Relaxed structures from a DFT study of MeSH adsorbed on amorphous Al2O3 with 7.2 OH per nm²

They can include metastable forms and reference structures, such as a clean host or a free molecule. Learned potentials proposed many of the starting structures, and made any amorphous part.

A slab (Al36CH18O61S), relaxed in r2SCAN+rVV10 with the first 52 atoms held:
117
Lattice="10.3634 0 0 -0.0736 10.699 0 0 0 33" pbc="T T F"
H 0.559 4.656 5
H 9.607 0.713 5.199
H 5.632 10.403 5.731
O 0.467 5.129 5.829
O 9.748 10.666 5.761
H 9.216 6.821 6.071
O 5.081 10.394 6.52
H 5.85 3.325 6.611
H 1.074 0.032 6.696
O 8.667 6.339 6.703
O 9.895 2.857 6.856
O 7.309 9.059 6.923
O 7.394 1.112 7.008
O 5.21 2.731 7.013
O 2.407 3.369 7.13
Al 9.449 4.684 7.081
Al 1.776 5.05 7.104
O 2.843 6.349 7.106
Al 8.641 10.293 7.097
O 1.708 0.529 7.281
Al 1.059 2.227 7.485
Al 5.694 1.061 7.626
O 7.882 4.029 7.639
O 9.609 8.793 7.656
Al 5.698 9.097 7.78
Al 8.473 2.212 7.85
Al 8.071 7.673 7.858
O 3.776 9.044 8.201
Al 3.864 3.176 8.336
O 0.419 4.942 8.326
O 9.387 0.712 8.424
Al 3.141 7.388 8.432
O 4.031 1.361 8.509
O 6.329 7.542 8.528
Al 2.936 10.63 8.5
O 5.972 10.427 8.972
Al 6.879 4.149 9.114
O 0.801 2.328 9.245
O 5.134 4.168 9.174
Al 10.305 8.272 9.16
O 1.593 7.613 9.329
O 9.011 7.104 9.36
O 7.605 2.534 9.503
O 2.728 4.054 9.619
Al 0.226 0.58 9.739
O 4.096 6.629 9.674
Al 0.954 4.024 9.782
O 1.936 10.629 9.955
O 7.274 5.504 10.122
Al 5.875 6.843 10.183
O 9.971 9.604 10.252
Al 4.009 4.947 10.604
Al 5.896 10.12 10.642
Al 8.886 5.94 10.719
O 10.046 4.545 10.953
Al 8.027 1.819 11.086
Al 1.992 7.264 11.078
O 9.751 1.325 11.214
O 6.377 8.447 11.199
O 4.393 10.53 11.499
O 6.889 0.563 11.579
O 2.478 5.646 11.564
O 5.233 5.975 11.614
O 0.265 7.419 11.652
Al 2.557 10.393 11.686
O 4.525 3.557 11.755
Al 10.098 9.123 11.897
O 2.742 8.528 12.058
O 7.676 3.124 12.196
O 2.314 1.426 12.327
O 8.599 5.932 12.54
O 0.886 10.222 12.531
Al 0.407 1.203 12.711
Al 3.504 2.587 12.827
Al 6.032 3.335 12.763
Al 9.616 4.358 12.815
Al 7.068 8.482 12.88
Al 5.354 0.232 13.035
O 8.816 8.635 12.963
Al 2.266 5.344 13.305
Al 5.144 6.131 13.314
O 0.282 2.911 13.356
Al 9.96 7.016 13.43
O 5.085 1.909 13.493
O 0.547 5.494 13.522
H 1.226 3.255 13.651
O 2.624 3.729 13.796
O 6.48 7.149 13.847
O 6.619 9.981 13.787
O 9.421 0.902 13.935
O 6.034 4.699 13.886
O 3.499 6.555 13.872
Al 2.859 8.323 13.927
O 3.889 9.981 13.907
O 0.996 8.036 14.151
Al 7.614 5.626 14.298
O 8.661 4.136 14.39
Al 8.045 10.65 14.636
Al 9.192 2.504 14.867
O 8.934 6.796 14.941
H 3.875 10.1 14.871
H 0.773 8.459 14.987
H 8.666 7.652 15.331
O 7.625 1.559 15.352
O 3.051 8.587 15.69
O 8.476 9.44 15.82
H 6.921 1.824 15.943
O 10.116 2.454 16.318
H 2.745 7.908 16.29
H 5.107 7.097 16.426
H 0.469 3.072 16.456
H 6.675 7.888 16.633
H 9.004 9.739 16.563
S 6.812 5.468 16.72
C 6.034 7.088 16.997
H 8.002 5.735 17.285
H 5.812 7.208 18.055

A slab (Al36CH18O61S), relaxed in r2SCAN+rVV10 with the first 52 atoms held:
117
Lattice="10.3634 0 0 -0.0736 10.699 0 0 0 33" pbc="T T F"
H 0.559 4.656 5
H 9.607 0.713 5.199
H 5.632 10.403 5.731
O 0.467 5.129 5.829
O 9.748 10.666 5.761
H 9.216 6.821 6.071
O 5.081 10.394 6.52
H 5.85 3.325 6.611
H 1.074 0.032 6.696
O 8.667 6.339 6.703
O 9.895 2.857 6.856
O 7.309 9.059 6.923
O 7.394 1.112 7.008
O 5.21 2.731 7.013
O 2.407 3.369 7.13
Al 9.449 4.684 7.081
Al 1.776 5.05 7.104
O 2.843 6.349 7.106
Al 8.641 10.293 7.097
O 1.708 0.529 7.281
Al 1.059 2.227 7.485
Al 5.694 1.061 7.626
O 7.882 4.029 7.639
O 9.609 8.793 7.656
Al 5.698 9.097 7.78
Al 8.473 2.212 7.85
Al 8.071 7.673 7.858
O 3.776 9.044 8.201
Al 3.864 3.176 8.336
O 0.419 4.942 8.326
O 9.387 0.712 8.424
Al 3.141 7.388 8.432
O 4.031 1.361 8.509
O 6.329 7.542 8.528
Al 2.936 10.63 8.5
O 5.972 10.427 8.972
Al 6.879 4.149 9.114
O 0.801 2.328 9.245
O 5.134 4.168 9.174
Al 10.305 8.272 9.16
O 1.593 7.613 9.329
O 9.011 7.104 9.36
O 7.605 2.534 9.503
O 2.728 4.054 9.619
Al 0.226 0.58 9.739
O 4.096 6.629 9.674
Al 0.954 4.024 9.782
O 1.936 10.629 9.955
O 7.274 5.504 10.122
Al 5.875 6.843 10.183
O 9.971 9.604 10.252
Al 4.009 4.947 10.604
Al 5.896 10.122 10.643
Al 8.885 5.94 10.719
O 10.045 4.546 10.953
Al 8.03 1.818 11.085
Al 1.991 7.264 11.079
O 9.752 1.325 11.212
O 6.377 8.447 11.196
O 4.394 10.53 11.501
O 6.892 0.563 11.579
O 2.477 5.646 11.565
O 5.233 5.973 11.613
O 0.266 7.422 11.657
Al 2.557 10.394 11.686
O 4.527 3.556 11.752
Al 10.098 9.125 11.898
O 2.743 8.528 12.058
O 7.68 3.123 12.197
O 2.312 1.428 12.324
O 8.598 5.934 12.541
O 0.886 10.223 12.533
Al 0.408 1.205 12.71
Al 3.504 2.589 12.825
Al 6.033 3.33 12.761
Al 9.611 4.358 12.816
Al 7.067 8.482 12.876
Al 5.352 0.231 13.04
O 8.815 8.638 12.965
Al 2.264 5.343 13.304
Al 5.144 6.126 13.313
O 0.28 2.913 13.352
Al 9.961 7.016 13.434
O 5.083 1.909 13.491
O 0.544 5.492 13.524
H 1.217 3.255 13.657
O 2.63 3.731 13.797
O 6.478 7.149 13.839
O 6.618 9.977 13.789
O 9.415 0.908 13.926
O 6.036 4.694 13.887
O 3.501 6.551 13.872
Al 2.863 8.32 13.925
O 3.883 9.985 13.908
O 1.002 8.032 14.155
Al 7.611 5.631 14.302
O 8.658 4.138 14.396
Al 8.049 10.646 14.63
Al 9.186 2.503 14.865
O 8.929 6.798 14.947
H 3.873 10.098 14.872
H 0.803 8.404 15.022
O 7.611 1.553 15.342
H 8.669 7.659 15.332
O 3.065 8.575 15.688
O 8.496 9.455 15.826
H 7.002 1.754 16.051
O 10.126 2.423 16.303
H 5.378 7.52 16.293
H 2.835 7.859 16.28
H 5.615 4.965 16.53
H 9.083 9.758 16.522
H 0.302 3.168 16.564
S 6.789 5.587 16.73
H 6.973 7.942 16.931
C 6.133 7.256 17.031
H 5.729 7.307 18.039

A slab (Al36CH18O61S), relaxed in r2SCAN+rVV10 with the first 52 atoms held:
117
Lattice="10.3634 0 0 -0.0736 10.699 0 0 0 33" pbc="T T F"
H 0.559 4.656 5
H 9.607 0.713 5.199
H 5.632 10.403 5.731
O 0.467 5.129 5.829
O 9.748 10.666 5.761
H 9.216 6.821 6.071
O 5.081 10.394 6.52
H 5.85 3.325 6.611
H 1.074 0.032 6.696
O 8.667 6.339 6.703
O 9.895 2.857 6.856
O 7.309 9.059 6.923
O 7.394 1.112 7.008
O 5.21 2.731 7.013
O 2.407 3.369 7.13
Al 9.449 4.684 7.081
Al 1.776 5.05 7.104
O 2.843 6.349 7.106
Al 8.641 10.293 7.097
O 1.708 0.529 7.281
Al 1.059 2.227 7.485
Al 5.694 1.061 7.626
O 7.882 4.029 7.639
O 9.609 8.793 7.656
Al 5.698 9.097 7.78
Al 8.473 2.212 7.85
Al 8.071 7.673 7.858
O 3.776 9.044 8.201
Al 3.864 3.176 8.336
O 0.419 4.942 8.326
O 9.387 0.712 8.424
Al 3.141 7.388 8.432
O 4.031 1.361 8.509
O 6.329 7.542 8.528
Al 2.936 10.63 8.5
O 5.972 10.427 8.972
Al 6.879 4.149 9.114
O 0.801 2.328 9.245
O 5.134 4.168 9.174
Al 10.305 8.272 9.16
O 1.593 7.613 9.329
O 9.011 7.104 9.36
O 7.605 2.534 9.503
O 2.728 4.054 9.619
Al 0.226 0.58 9.739
O 4.096 6.629 9.674
Al 0.954 4.024 9.782
O 1.936 10.629 9.955
O 7.274 5.504 10.122
Al 5.875 6.843 10.183
O 9.971 9.604 10.252
Al 4.009 4.947 10.604
Al 5.888 10.12 10.64
Al 8.893 5.934 10.7
O 10.054 4.548 10.951
Al 8.016 1.817 11.086
Al 1.988 7.269 11.086
O 9.743 1.324 11.214
O 6.376 8.446 11.188
O 4.389 10.531 11.496
O 6.889 0.554 11.572
O 2.477 5.65 11.569
O 5.233 5.972 11.622
O 0.263 7.418 11.661
Al 2.553 10.393 11.687
O 4.516 3.566 11.76
Al 10.096 9.12 11.898
O 2.728 8.535 12.071
O 7.637 3.125 12.178
O 2.316 1.418 12.336
O 8.611 5.924 12.513
O 0.875 10.226 12.536
Al 0.398 1.206 12.716
Al 3.498 2.588 12.828
Al 6.012 3.334 12.772
Al 9.671 4.357 12.809
Al 7.063 8.497 12.868
Al 5.351 0.23 13.039
O 8.816 8.618 12.967
O 0.312 2.92 13.31
Al 2.268 5.354 13.312
Al 5.124 6.14 13.327
O 5.077 1.91 13.485
O 0.548 5.511 13.537
Al 9.957 7.035 13.463
H 1.236 3.248 13.649
O 2.646 3.745 13.802
O 6.488 7.14 13.806
O 6.626 9.983 13.771
O 9.415 0.926 13.95
O 6.042 4.711 13.915
O 3.487 6.572 13.882
O 3.909 9.952 13.908
Al 2.849 8.34 13.952
Al 7.637 5.624 14.093
O 0.973 8.05 14.179
O 8.649 4.128 14.345
Al 8.048 10.634 14.645
Al 9.123 2.502 14.886
O 8.852 6.729 14.943
H 4.001 10.114 14.866
H 0.764 8.465 15.025
O 7.589 1.522 15.363
H 8.575 7.576 15.35
H 2.498 0.926 15.466
O 3.002 8.583 15.724
O 8.532 9.39 15.762
H 6.803 1.695 15.89
H 3.084 2.478 16.082
C 2.885 1.441 16.346
O 10.149 2.501 16.265
H 2.852 7.819 16.28
H 0.097 3.337 16.609
H 8.806 9.641 16.645
S 4.462 0.708 16.881
H 3.97 10.121 16.899
H 2.143 1.402 17.138
